Relaxed structures: SbTa on amorphous Al2O3

The learned potential PET-MAD made the oxide and the electrode by melting and quenching. DFT then relaxed the atoms toward forces of 0.1 eV/Å.

A periodic stack of oxide and electrode (Al58O87Sb26Ta25), relaxed in r2SCAN:
196
Lattice="10.5 0 0 0 10.5 0 0 0 27.5146" pbc="T T T"
O 7.207 8.443 0.04
Al 9.526 3.357 0.405
O 1.548 5.955 0.527
O 6.564 5.717 0.663
Al 10.402 6.375 0.667
O 0.815 3.241 1.064
O 3.914 1.716 1.172
O 8.719 1.919 1.203
O 3.758 4.629 1.202
O 9.473 4.966 1.302
O 2.146 9.605 1.345
O 6.315 0.224 1.404
O 6.166 3.246 1.369
Al 4.532 10.404 1.445
Al 9.587 0.382 1.565
Al 7.034 1.772 1.729
Al 6.905 9.027 1.732
O 10.413 7.755 1.846
Al 2.448 5.56 1.947
O 5.122 8.643 1.941
Al 4.496 3.189 1.978
O 0.505 1.048 2.289
Al 6.605 5.915 2.425
Al 1.465 8.373 2.406
O 8.585 9.637 2.366
O 7.422 7.481 2.616
O 2.719 7.19 2.675
Al 2.076 0.385 2.847
Al 0.978 2.897 2.794
Al 9.199 4.738 3.043
O 3.849 0.071 3.141
Al 9.064 7.928 3.111
Al 4.358 7.665 3.215
O 1.762 4.64 3.308
O 7.482 4.63 3.281
O 5.126 6.08 3.363
O 7.06 1.868 3.453
O 2.228 1.997 3.662
O 9.962 3.292 3.672
O 4.925 3.43 3.672
O 9.57 6.247 3.708
O 1.242 9.514 3.778
Al 6.72 3.418 4.366
O 4.366 8.565 4.741
Al 4.478 4.78 4.777
O 9.489 8.359 4.82
Al 4.546 10.336 4.762
O 9.301 0.629 4.857
Al 7.55 0.978 4.888
Al 1.949 5.151 5.113
Al 10.445 9.79 5.05
Al 9.713 2.376 5.222
O 6.135 0.153 5.31
O 3.411 6.171 5.264
Al 2.367 2.213 5.414
Al 9.701 6.643 5.433
O 7.977 2.65 5.56
O 3.069 3.805 5.58
O 6.003 4.502 5.647
O 3.24 0.64 5.84
O 0.681 5.937 5.888
O 0.743 2.405 5.973
Al 4.126 7.521 6.194
O 8.353 6.134 6.319
Al 6.746 5.759 6.618
O 0.715 9.921 6.56
Al 2.368 9.877 6.742
O 5.573 6.947 6.868
O 3.218 8.536 7.24
Sb 7.392 8.482 8.678
Sb 0.03 6.468 9.152
Sb 7.201 5.262 9.326
Sb 10.005 9.414 9.505
Sb 5.382 10.225 9.611
Sb 1.602 4.278 9.799
Sb 8.931 1.729 10.275
Sb 3.094 7.966 10.834
Ta 9.334 4.326 10.946
Ta 5.897 7.519 10.993
Sb 2.022 0.483 11.107
Ta 8.787 7.142 11.336
Ta 7.689 10.099 11.547
Sb 4.895 2.593 11.618
Ta 3.719 5.218 11.603
Ta 6.624 5.033 11.96
Ta 0.992 6.55 12.096
Ta 10.137 9.37 12.316
Ta 4.931 10.103 12.392
Ta 7.591 2.428 12.694
Sb 1.516 3.829 12.829
Ta 10.491 1.505 12.903
Ta 4.237 7.135 13.421
Ta 7.097 7.911 13.389
Ta 2.082 9.093 13.426
Ta 9.426 5.03 13.592
Ta 2.965 1.36 13.781
Ta 4.161 4.111 14.079
Ta 7.952 0.046 14.32
Ta 10.067 7.823 14.597
Sb 5.639 1.73 14.652
Sb 6.8 5.241 14.68
Ta 1.995 5.912 14.788
Sb 9.097 2.578 15.111
Ta 4.932 9.51 15.121
Ta 0.265 10.473 15.286
Ta 1.369 2.912 15.513
Ta 2.574 8.459 16.003
Ta 4.912 6.635 16.062
Sb 7.476 8.245 16.151
Sb 10.115 5.505 16.276
Sb 2.887 0.704 16.532
Sb 3.74 4.049 16.866
Sb 5.746 0.966 17.459
Sb 0.144 8.54 17.494
Sb 8.847 0.208 17.558
Sb 2.379 6.274 17.853
Sb 4.53 8.744 18.109
Sb 0.429 2.23 18.161
Sb 8.619 4.03 18.278
Sb 6.63 6.512 18.308
O 2.018 3.712 20.316
O 3.262 8.54 20.786
O 6.575 4.946 20.932
Al 8.188 4.262 21.004
O 6.298 10.045 21.06
Al 1.162 2.504 21.201
O 7.797 2.456 21.218
Al 1.997 5.175 21.213
O 8.872 8.12 21.168
O 10.1 3.395 21.421
O 1.076 6.751 21.356
O 5.757 7.625 21.519
Al 4.72 9.149 21.459
O 0.182 0.984 21.59
Al 7.298 8.595 21.577
Al 5.377 5.877 21.715
Al 6.692 1.164 21.794
O 3.631 5.562 21.765
Al 9.895 7.035 22.015
O 9.069 5.455 22.137
Al 2.301 7.916 22.082
Al 9.237 1.877 22.164
O 5.335 1.842 22.521
O 2.296 1.77 22.552
O 8.14 0.538 22.76
O 1.273 9.139 22.844
Al 1.208 0.393 22.893
O 1.428 4.665 22.925
O 4.16 9.865 22.917
Al 10.175 4.348 23.092
Al 3.862 2.075 23.351
O 7.271 8.56 23.372
O 5.747 5.829 23.514
O 2.87 7.143 23.596
O 9.658 2.73 23.684
Al 2.939 5.288 23.664
O 4.037 3.799 23.83
O 10.131 7.33 23.849
Al 6.215 7.41 24.164
Al 7.961 10.027 24.191
Al 5.641 4.286 24.417
O 0.436 0.198 24.499
O 7.035 3.199 24.491
Al 0.497 8.835 24.469
Al 4.733 10.055 24.514
O 9.48 4.918 24.753
O 6.393 0.048 24.855
O 3.94 1.136 24.926
O 4.882 8.3 24.948
Al 9.073 6.563 25.128
Al 8.845 3.27 25.183
O 9.114 9.127 25.21
Al 6.801 1.66 25.384
O 2.816 5.622 25.431
Al 3.301 7.384 25.4
O 8.512 1.262 25.503
O 7.26 6.815 25.491
O 1.919 8.641 25.8
Al 10.213 0.847 26.013
O 5.364 4.664 26.133
O 10.367 2.716 26.356
O 3.07 3.183 26.622
Al 4.126 1.659 26.733
O 5.828 2.167 26.694
O 1.469 0.879 26.81
O 8.156 3.756 26.828
Al 3.691 5.016 26.848
O 9.628 7.122 26.778
O 4.337 6.872 26.934
Al 8.83 8.744 26.901
Al 6.147 7.003 27.011
Al 1.515 2.618 27.1
Al 2.306 9.859 27.094
O 4.024 10.306 27.151
Al 6.496 4.018 27.332
O 9.737 10.179 27.444

A periodic stack of oxide and electrode (Al58O87Sb26Ta25), relaxed in r2SCAN:
196
Lattice="10.5 0 0 0 10.5 0 0 0 28.061" pbc="T T T"
O 7.027 8.846 -0.002
Al 8.866 9.01 0.044
Al 0.636 0.726 0.076
O 6.393 3.744 0.259
O 3.709 4.543 0.366
O 9.158 4.862 0.357
Al 2.983 6.243 0.378
O 6.447 6.228 0.509
O 4.256 1.626 0.552
Al 6.014 2.056 0.581
O 1.989 10.162 0.84
Al 3.787 10.367 0.839
Al 3.095 2.936 0.882
O 1.295 6.279 1.038
Al 7.507 4.933 1.101
Al 1.335 8.316 1.08
Al 5.886 7.885 1.226
O 10.047 8.552 1.366
Al 10.311 5.552 1.541
O 4.218 7.025 1.552
O 0.008 1.401 1.733
O 5.167 9.724 1.784
O 6.425 1.693 2.233
O 9.083 6.479 2.411
O 8.292 10.035 2.519
O 2.608 2.75 2.579
Al 0.812 2.644 2.705
O 0.433 4.363 2.658
O 6.867 7.902 2.668
O 2.149 8.143 2.684
O 7.578 4.408 2.758
Al 8.733 8.278 2.813
Al 6.539 10.451 2.757
Al 9.512 0.728 3.234
Al 3.495 6.953 3.205
Al 6.878 2.97 3.575
O 2.896 5.34 3.647
Al 8.268 5.762 3.876
O 8.166 1.731 4.002
O 0.208 1.844 4.128
O 5.119 3.276 4.087
Al 3.303 3.54 4.141
Al 1.275 8.664 4.095
O 10.375 9.738 4.169
Al 1.03 5.247 4.257
O 6.191 9.836 4.354
O 4.468 7.686 4.537
O 8.483 7.71 4.521
Al 6.373 7.931 4.462
O 6.627 6.108 4.66
O 9.714 5.181 4.756
O 1.117 7.029 4.809
O 2.462 9.558 5.014
O 1.668 3.76 5.086
O 7.337 3.612 5.352
O 3.583 2.07 5.563
Al 0.621 2.455 5.719
Al 8.165 2.012 5.819
Al 5.235 2.782 5.899
Al 3.617 8.469 5.915
Al 2.923 0.507 5.967
Al 10.284 10.134 6.027
Al 6.612 5.086 6.098
Al 6.158 10.193 6.084
O 8.816 0.439 6.271
O 6.391 1.445 6.28
Al 8.436 7.703 6.314
O 1.173 0.852 6.377
O 6.835 8.514 6.353
O 9.638 3.061 6.497
Al 9.548 4.862 6.504
O 4.387 9.996 6.501
Al 0.998 7.158 6.67
O 10.105 8.428 6.676
O 5.25 4.289 6.767
O 8.098 5.934 6.822
O 2.578 7.714 7.031
O 0.362 5.681 7.21
Sb 4.975 8.187 9.473
Sb 1.965 10.383 9.605
Sb 10.273 1.765 10.045
Sb 4.47 1.63 10.138
Sb 8.865 9.644 10.088
Sb 1.107 4.299 10.625
Sb 7.396 7.183 10.555
Sb 2.724 7.049 10.824
Ta 6.236 10.092 11.182
Sb 8.281 3.514 11.341
Sb 5.345 4.501 11.714
Ta 3.623 9.718 11.731
Ta 2.117 1.939 11.918
Ta 0.532 9.782 12.119
Ta 8.262 0.887 12.413
Sb 10.414 6.936 12.453
Ta 5.223 7.256 12.64
Ta 2.808 5.029 12.836
Ta 4.725 1.992 12.992
Ta 7.686 5.782 13.02
Ta 8.087 8.702 12.974
Ta 10.168 4.228 13.395
Ta 2.372 8.101 13.472
Sb 0.043 1.445 13.912
Ta 5.51 9.904 13.983
Ta 2.631 0.269 14.184
Ta 2.291 3.064 14.646
Ta 5.449 4.553 14.565
Sb 7.139 2.242 14.689
Ta 9.336 7.283 15.008
Ta 1.086 5.584 15.115
Ta 6.396 7.526 15.238
Sb 3.737 6.529 15.261
Ta 8.748 10.212 15.379
Ta 7.976 4.913 15.668
Sb 0.911 8.982 15.824
Ta 4.373 1.804 16.042
Ta 9.968 3.116 16.147
Ta 3.822 9.278 16.268
Ta 1.322 1.167 16.505
Sb 6.366 10.352 16.803
Sb 2.121 3.815 17.397
Sb 5.48 4.502 17.445
Sb 8.353 8.071 17.608
Sb 10.316 5.784 17.684
Sb 9.445 0.833 18.049
Sb 5.377 7.737 18.159
Sb 2.18 8.332 18.433
Sb 8.342 3.753 18.489
Sb 2.873 0.659 18.758
Sb 5.666 1.807 18.798
O 3.611 8.848 21.026
O 0.278 2.765 21.145
O 6.633 7.442 21.213
O 1.731 5.431 21.403
O 0.703 10.095 21.484
O 6.073 3.435 21.641
Al 5.014 7.998 21.608
Al 10.488 1.212 21.79
O 4.533 6.163 21.802
O 9.606 7.519 21.854
Al 2.262 9.433 21.916
Al 0.583 6.604 22.049
O 8.982 0.394 22.108
Al 0.951 3.946 22.152
Al 5.874 5.046 22.207
Al 7.86 7.255 22.371
Al 3.211 5.258 22.529
Al 9.677 9.309 22.54
O 1.711 7.831 22.614
O 2.511 3.616 22.903
O 6.858 0.862 23.032
O 5.287 9.106 23.031
Al 6.038 2.388 23.058
O 0.121 5.251 23.239
O 7.241 5.747 23.204
O 8.079 8.673 23.382
O 2.565 10.425 23.398
O 10.406 1.683 23.617
O 4.825 4.347 23.637
Al 8.515 1.407 23.653
Al 6.827 9.818 23.849
O 4.583 1.577 23.872
O 7.515 3.034 24.055
O 0.101 9.519 24.062
Al 4.239 10.158 24.083
Al 3.389 2.793 24.201
O 3.103 6.094 24.154
Al 2.229 7.596 24.25
Al 1.082 0.554 24.514
Al 7.378 4.69 24.675
Al 0.015 5.656 24.954
O 8.266 0.363 25.103
O 2.053 1.952 25.079
O 3.316 8.694 25.051
Al 4.334 5.24 25.163
O 0.773 7.235 25.172
O 5.725 9.902 25.276
O 8.868 5.206 25.504
O 3.42 3.835 25.741
Al 0.001 8.877 25.695
O 6.016 5.009 25.851
O 0.682 4.506 26.185
Al 1.86 3.18 26.299
O 0.871 10.389 26.278
Al 8.424 1.1 26.669
O 9.224 2.578 26.709
Al 3.63 8.189 26.663
O 9.364 8.158 26.719
Al 9.518 4.203 26.836
O 4.176 6.429 26.796
Al 6.095 9.93 26.968
O 6.744 1.028 27.404
O 4.444 9.5 27.469
Al 5.411 5.135 27.588
O 2.332 7.844 27.728
O 9.364 0.177 27.843
O 1.698 2.419 27.901

A periodic stack of oxide and electrode (Al58O87Sb26Ta25), relaxed in r2SCAN:
196
Lattice="10.5 0 0 0 10.5 0 0 0 27.9369" pbc="T T T"
O 4.612 2.17 0.06
O 6.774 3.864 0.256
O 10.193 7.175 0.296
O 5.881 10.116 0.275
Al 5.782 8.391 0.387
Al 5.086 3.863 0.496
O 0.39 1.46 0.661
Al 0.576 3.22 0.891
Al 2.429 5.131 0.903
O 7.485 7.953 0.878
Al 5.711 1.093 1.087
O 0.538 9.351 1.218
O 4.309 8.091 1.273
Al 7.884 3.38 1.477
O 7.393 1.613 1.69
O 2.201 3.479 1.657
O 9.643 3.73 1.804
O 1.697 6.357 1.949
Al 0.327 7.626 1.974
Al 0.81 0.377 2.055
O 4.754 3.929 2.291
O 4.729 1.295 2.571
Al 3.345 2.652 2.75
O 6.072 6.709 2.728
O 9.258 6.755 2.667
Al 7.658 7.562 2.684
O 2.309 0.865 2.794
O 7.565 4.467 2.822
Al 8.112 0.502 2.876
Al 4.527 7.593 2.909
O 9.887 0.482 3.072
Al 5.913 4.984 3.17
O 7.521 9.341 3.152
Al 9.339 5.008 3.277
Al 3.786 0.136 3.509
O 3.693 6.251 3.701
O 0.952 7.965 3.726
Al 1.875 6.332 3.767
O 4.356 9.03 3.978
O 0.505 5.152 4.061
O 2.806 3.192 4.405
O 7.944 1.106 4.512
O 7.587 7.374 4.753
Al 9.887 0.631 4.875
O 5.925 5 4.918
Al 7.592 9.096 4.965
O 3.793 0.852 5.09
O 10.359 2.298 5.114
O 8.759 4.772 5.068
Al 0.239 8.588 5.279
O 9.218 9.543 5.375
O 0.996 10.253 5.476
Al 1.367 3.082 5.574
Al 3.957 5.934 5.566
Al 7.412 5.867 5.603
O 2.186 6.129 5.597
Al 3.868 2.568 5.79
Al 0.484 5.726 5.851
Al 4.724 8.973 5.9
O 6.353 9.961 5.927
Al 6.98 1.264 5.984
O 5.636 2.406 6.116
Al 9.246 3.374 6.111
O 4.932 7.271 6.073
Al 2.494 0.299 6.245
O 10.317 7.236 6.254
O 4.081 4.336 6.472
Al 5.841 4.124 6.6
O 0.341 4.158 6.638
O 2.336 2.052 6.671
O 8.196 2.208 6.852
O 3.423 9.523 6.894
O 7.14 5.118 7.15
Sb 9.624 7.744 9.249
Sb 2.031 0.062 9.704
Sb 5.198 0.891 9.717
Sb 5.352 3.784 9.67
Sb 2.823 7.747 9.997
Sb 8.402 4.658 10.243
Sb 5.794 8.067 10.373
Sb 10.333 1.91 10.451
Sb 2.138 3.898 10.724
Ta 7.587 2.045 10.823
Sb 8.348 9.739 10.898
Ta 0.655 6.226 11.12
Ta 0.527 9.004 11.605
Ta 8.342 6.904 11.818
Ta 4.45 2.595 12.04
Ta 3.743 9.944 12.03
Ta 1.731 1.567 12.46
Sb 4.757 5.409 12.736
Ta 7.167 3.833 12.782
Ta 2.84 7.407 12.866
Sb 6.301 0.512 13.037
Ta 9.209 1.328 13.047
Ta 9.881 4.163 13.005
Ta 6.07 7.959 13.258
Ta 2.101 4.75 13.578
Ta 0.089 7.033 13.648
Ta 8.605 9.102 13.796
Ta 1.309 9.749 14.177
Ta 3.75 1.337 14.336
Sb 8.033 6.06 14.568
Sb 4.03 9.072 14.828
Ta 0.869 2.529 14.951
Sb 5.631 3.212 15.188
Ta 8.52 2.998 15.367
Ta 4.734 6.065 15.464
Ta 7.013 0.331 15.726
Sb 9.751 0.424 15.709
Ta 2.011 7.192 15.669
Ta 10.409 5.152 15.839
Ta 6.652 8.092 16.166
Ta 9.581 8.064 16.21
Sb 2.556 4.495 16.5
Sb 2.516 1.42 17.013
Sb 1.303 9.194 17.738
Sb 10.239 3.232 17.921
Sb 6.019 5.398 17.974
Sb 4.008 7.575 17.965
Sb 5.301 10.188 17.968
Sb 7.548 2.033 18.06
Sb 8.816 6.206 18.288
Sb 8.093 9.452 18.508
O 1.828 4.585 20.93
O 9.031 2.615 21.001
O 5.25 9.787 21.093
O 0.483 7.216 21.254
Al 1.981 6.213 21.356
O 3.527 7.07 21.391
O 6.036 2.372 21.535
O 1.009 1.781 21.628
Al 7.631 3.316 21.575
O 7.718 5.187 21.593
Al 9.046 6.506 21.74
O 2.506 9.637 21.708
Al 4.099 8.704 21.752
Al 6.136 0.522 21.902
Al 0.892 8.843 21.908
O 10.18 10.097 21.853
Al 9.77 1.411 21.992
Al 1.818 3.289 22.009
O 8.243 7.982 22.008
O 3.369 2.276 22.062
O 7.854 0.467 22.219
Al 2.324 0.801 22.306
Al 4.808 3.149 22.554
Al 8.672 9.492 22.643
O 4.988 4.982 22.695
Al 6.737 5.165 23.099
O 2.129 6.107 23.178
Al 3.883 6.393 23.323
O 7.329 3.488 23.387
O 9.654 6.021 23.354
O 5.378 0.311 23.523
O 4.53 8.115 23.46
O 0.83 8.448 23.648
O 9.86 2.095 23.723
O 1.822 3.447 23.838
Al 0.691 6.716 23.933
O 1.701 0.532 23.952
O 4.729 2.937 24.363
O 7.088 6.144 24.442
O 9.14 9.728 24.367
Al 8.457 2.76 24.601
Al 5.627 1.472 24.832
Al 1.001 2.03 24.758
Al 4.848 9.411 24.81
Al 0.442 9.871 24.752
Al 3.211 3.773 24.969
O 3.77 5.526 25.1
Al 8.982 5.751 25.096
O 7.377 1.407 25.296
O 6.609 9.087 25.336
O 0.259 6.169 25.517
O 8.898 4.095 25.568
Al 6.806 7.345 25.669
Al 8.033 10.225 25.662
O 4.552 0.49 25.798
O 0.16 0.933 25.889
O 3.783 8.409 25.902
O 2.511 2.533 26.048
O 8.436 7.127 26.234
O 0.841 9.038 26.284
Al 3.96 6.54 26.62
Al 3.444 1.27 26.928
O 5.649 7.096 26.966
Al 2.449 8.807 26.966
Al 0.706 6.271 27.16
O 8.944 9.809 27.161
O 2.33 6.998 27.322
Al 0.324 10.477 27.408
O 2.432 10.489 27.557
Al 8.821 8.089 27.67
O 1.008 4.654 27.803
O 3.932 5.078 27.853

A periodic stack of oxide and electrode (Al58O87Sb26Ta25), relaxed in r2SCAN:
196
Lattice="10.5 0 0 0 10.5 0 0 0 28.4704" pbc="T T T"
O 2.078 1.775 0.007
O 8.182 10.026 0.051
Al 3.934 1.656 0.311
O 4.842 3.19 0.285
Al 9.49 5.706 0.51
O 5.892 7.921 0.479
O 5.285 0.34 0.591
Al 2.284 5.87 0.556
Al 4.638 9.204 0.713
Al 6.484 3.588 0.833
O 8.914 3.99 0.761
Al 9.985 10.001 0.787
Al 6.992 0.396 1.016
O 10.075 1.219 1.058
O 7.369 2.093 1.083
O 0.622 5.46 1.059
O 8.389 6.825 1.083
O 1.35 9.878 1.144
O 2.47 7.493 1.241
Al 1.44 1.189 1.598
O 6.012 5.168 1.701
Al 6.805 6.822 1.651
Al 9.14 2.508 1.835
O 3.249 1.672 2.121
O 2.786 4.915 2.098
O 9.603 9.129 2.251
O 4.172 9.284 2.413
O 0.555 2.889 2.536
Al 1.08 4.593 2.605
O 6.969 10.09 2.649
Al 4.452 5.083 2.683
Al 3.113 7.919 2.828
O 4.413 6.754 3.266
O 7.081 7.527 3.286
Al 8.209 8.951 3.333
O 1.034 0.493 3.376
O 8.414 2.372 3.4
Al 0.426 9.341 3.447
Al 3.903 2.342 3.631
Al 5.358 10.031 3.571
O 5.329 1.262 3.927
O 4.775 3.872 3.865
O 1.767 8.229 3.935
O 0.306 5.094 4.03
Al 0.855 2.053 4.127
Al 7.095 1.762 4.361
Al 5.695 7.308 4.434
O 2.407 2.832 4.571
O 9.52 8.916 4.587
O 5.26 8.897 4.844
O 7.746 0.412 5.261
O 6.06 5.925 5.425
O 2.55 5.97 5.519
O 0.03 1.612 5.587
O 6.788 2.994 5.577
Al 10.475 5.318 5.7
Al 1.83 7.53 5.673
Al 2.597 4.248 5.845
Al 5.514 4.228 5.892
Al 9.077 0.758 6.246
O 8.834 4.94 6.232
O 0.167 7.032 6.162
Al 9.423 8.292 6.249
O 4.039 3.792 6.59
O 0.94 4.047 6.617
Al 7.402 6.021 6.636
O 2.034 8.974 6.635
O 7.926 7.628 6.696
Al 7.916 3.517 6.829
O 9.872 9.848 7.053
Al 0.333 2.487 7.175
Al 1.104 10.189 7.332
O 9.001 2.245 7.358
O 6.681 4.608 7.45
O 1.271 1.26 7.934
Sb 6.335 9.188 9.142
Sb 2.781 7.047 9.34
Sb 6.667 6.508 10.06
Sb 9.958 7.287 10.43
Sb 10.075 3.543 10.625
Sb 5.147 0.532 11
Sb 2.542 2.027 11.007
Sb 9.074 0.642 11.307
Sb 6.955 3.611 11.311
Ta 4.449 8.274 11.277
Sb 3.151 5.344 11.579
Ta 7.735 8.592 11.793
Sb 1.662 9.007 11.845
Ta 8.641 5.642 12.358
Ta 4.59 3.022 12.628
Ta 5.623 6.18 12.735
Ta 6.838 1.25 13.208
Ta 3.499 0.218 13.281
Ta 9.239 2.838 13.3
Sb 0.669 5.011 13.519
Ta 10.276 7.628 13.499
Ta 5.781 9.146 13.59
Ta 3.179 7.475 13.719
Sb 1.023 1.396 13.889
Ta 8.981 10.127 14.048
Ta 6.697 4.183 14.217
Ta 7.671 7.322 14.447
Sb 3.664 4.36 14.828
Ta 1.329 9.363 15.096
Ta 4.955 1.483 15.328
Ta 9.013 5.134 15.514
Ta 5.173 6.664 15.599
Ta 7.865 2.195 15.759
Sb 4.074 9.261 15.802
Ta 1.58 6.314 15.923
Ta 0.702 3.557 15.964
Ta 7.053 9.831 15.979
Ta 10.126 0.879 16.303
Ta 9.63 8.288 16.285
Sb 2.485 1.518 16.864
Sb 5.737 3.887 16.979
Sb 7.426 7.036 17.371
Sb 9.223 3.243 18.009
Ta 10.117 5.919 18.01
Sb 3.802 6.816 18.094
Sb 1.237 8.316 18.059
Sb 5.907 0.906 18.18
Sb 2.02 4.542 18.444
Sb 8.647 10.291 18.48
Sb 2.033 0.287 19.407
Sb 4.553 9.505 19.794
O 9.481 6.005 20.013
Al 10.118 4.577 20.954
Al 10.097 7.208 21.181
O 0.745 8.474 21.202
O 0.47 3.054 21.404
O 3.379 4.29 21.768
O 0.586 5.786 21.853
O 8.907 0.775 21.982
O 8.695 7.999 22.009
Al 2.165 3.016 22.123
O 8.714 3.968 22.051
O 6.462 6.059 22.064
O 2.444 1.328 22.218
Al 9.569 2.314 22.298
Al 4.877 5.138 22.347
Al 1.387 8.783 22.747
Al 9.01 9.705 22.674
Al 2.085 5.68 22.843
O 3.772 6.399 22.9
Al 7.48 4.882 22.954
Al 7.219 7.523 23.047
O 3.012 9.369 23.04
Al 3.461 0.639 23.422
O 5.961 3.997 23.357
O 1.729 4.004 23.641
O 0.105 9.7 23.553
O 1.628 7.262 23.731
O 5.638 8.083 23.722
Al 3.859 7.944 23.784
O 7.694 9.342 23.822
O 3.874 2.329 24.083
O 9.839 2.361 24.057
O 7.998 6.184 24.146
Al 5.528 2.765 24.641
Al 6.159 9.541 24.639
O 4.666 10.471 24.562
O 6.98 1.843 24.973
Al 3.009 3.746 25.035
Al 0.229 3.59 25.063
O 10.456 5.352 25.13
Al 8.675 1.653 25.292
Al 0.215 9.643 25.31
O 2.707 5.543 25.389
Al 1.196 6.649 25.428
O 10.308 7.88 25.524
O 3.556 8.137 25.527
Al 9.053 6.527 25.651
O 9.225 0.012 25.879
O 1.671 2.888 25.903
O 4.653 3.765 25.851
O 1.672 10.43 25.901
O 9.329 2.942 26.342
Al 4.017 9.831 26.277
O 5.823 9.27 26.404
Al 3.525 6.629 26.581
O 7.938 7.77 26.559
O 5.333 6.339 26.696
Al 2.13 1.41 26.769
O 3.859 1.038 26.941
Al 6.279 7.72 27.15
Al 8.814 9.206 27.093
O 9.17 5.584 27.233
O 1.793 7.067 27.251
Al 5.036 4.548 27.37
Al 8.521 3.97 27.451
O 6.805 4.179 27.636
O 10.425 8.987 27.846
O 3.45 9.101 27.903
O 3.542 5.369 27.956
Al 1.735 8.603 28.364
